Relaxed surfaces of HfNi2Al5 (I4/mmm)

Miller indices refer to the conventional cell with roughly a = 4.0 Å, c = 14.4 Å. A slab's termination, or an adsorbate's site, needn't be the most stable one. Unless it was free, the lattice is the bulk crystal's, which may come from another functional.

A (001) slab (5 Al, 1 Hf and 2 Ni atoms), relaxed in RPBE with the first 4 atoms held:
8
Lattice="4.0409 0 0 0 4.0409 0 0 0 20.1754" pbc="T T F"
Al 2.02 2.02 6.17
Hf 0 0 6.364
Al 2.02 0 8.403
Al 0 2.02 8.403
Ni 0 0 9.774
Ni 2.02 2.02 10.087
Al 2.02 0 11.361
Al 0 2.02 11.361

A (001) slab with Cl added as an adsorbate (10 Al, 1 Cl, 2 Hf and 4 Ni atoms), relaxed in RPBE with the first 8 atoms held:
17
Lattice="4.0409 4.0409 0 -4.0409 4.0409 0 0 0 20.1754" pbc="T T F"
Al -2.02 2.02 6.17
Al 2.02 2.02 6.17
Hf 0 0 6.364
Hf 0 4.041 6.364
Al 0 2.02 8.403
Al -2.02 4.041 8.403
Al 2.02 4.041 8.403
Al 0 6.061 8.403
Ni 0 0.034 9.821
Ni 0 4.007 9.821
Ni -1.986 2.02 10.112
Ni 1.988 2.02 10.109
Al -2.021 4.041 11.295
Al 2.02 4.04 11.295
Al 0 6.061 11.317
Al 0.001 2.02 11.49
Cl 0.003 2.02 13.688

A (001) slab with Cl added as an adsorbate (10 Al, 1 Cl, 2 Hf and 4 Ni atoms), relaxed in RPBE with the first 8 atoms held:
17
Lattice="4.0409 4.0409 0 -4.0409 4.0409 0 0 0 20.1754" pbc="T T F"
Al -2.02 2.02 6.17
Al 2.02 2.02 6.17
Hf 0 0 6.364
Hf 0 4.041 6.364
Al 0 2.02 8.403
Al -2.02 4.041 8.403
Al 2.02 4.041 8.403
Al 0 6.061 8.403
Ni -0.025 4.016 9.781
Ni 0.023 0.023 9.864
Ni -1.984 2.057 10.044
Ni 2.002 2.002 10.189
Al 2.003 4.081 11.288
Al 0.04 6.044 11.288
Al -0.021 2.064 11.421
Al -1.977 4.02 11.421
Cl -0.888 3.153 13.44

A (001) slab with Cl added as an adsorbate (10 Al, 1 Cl, 2 Hf and 4 Ni atoms), relaxed in RPBE with the first 8 atoms held:
17
Lattice="4.0409 4.0409 0 -4.0409 4.0409 0 0 0 20.1754" pbc="T T F"
Al 0 2.02 6.323
Al -2.02 4.041 6.323
Al 2.02 4.041 6.323
Al 0 6.061 6.323
Ni -2.02 2.02 7.619
Ni 2.02 2.02 7.619
Ni 0 0 7.904
Ni 0 4.041 7.904
Al 0 2.03 9.295
Al -2.011 4.04 9.296
Al 2.011 4.041 9.296
Al 0 6.052 9.297
Hf -0.001 0.001 11.303
Al -2.021 2.021 11.37
Al -2.02 6.06 11.37
Hf 0.002 4.039 11.699
Cl -0.006 4.05 14.055
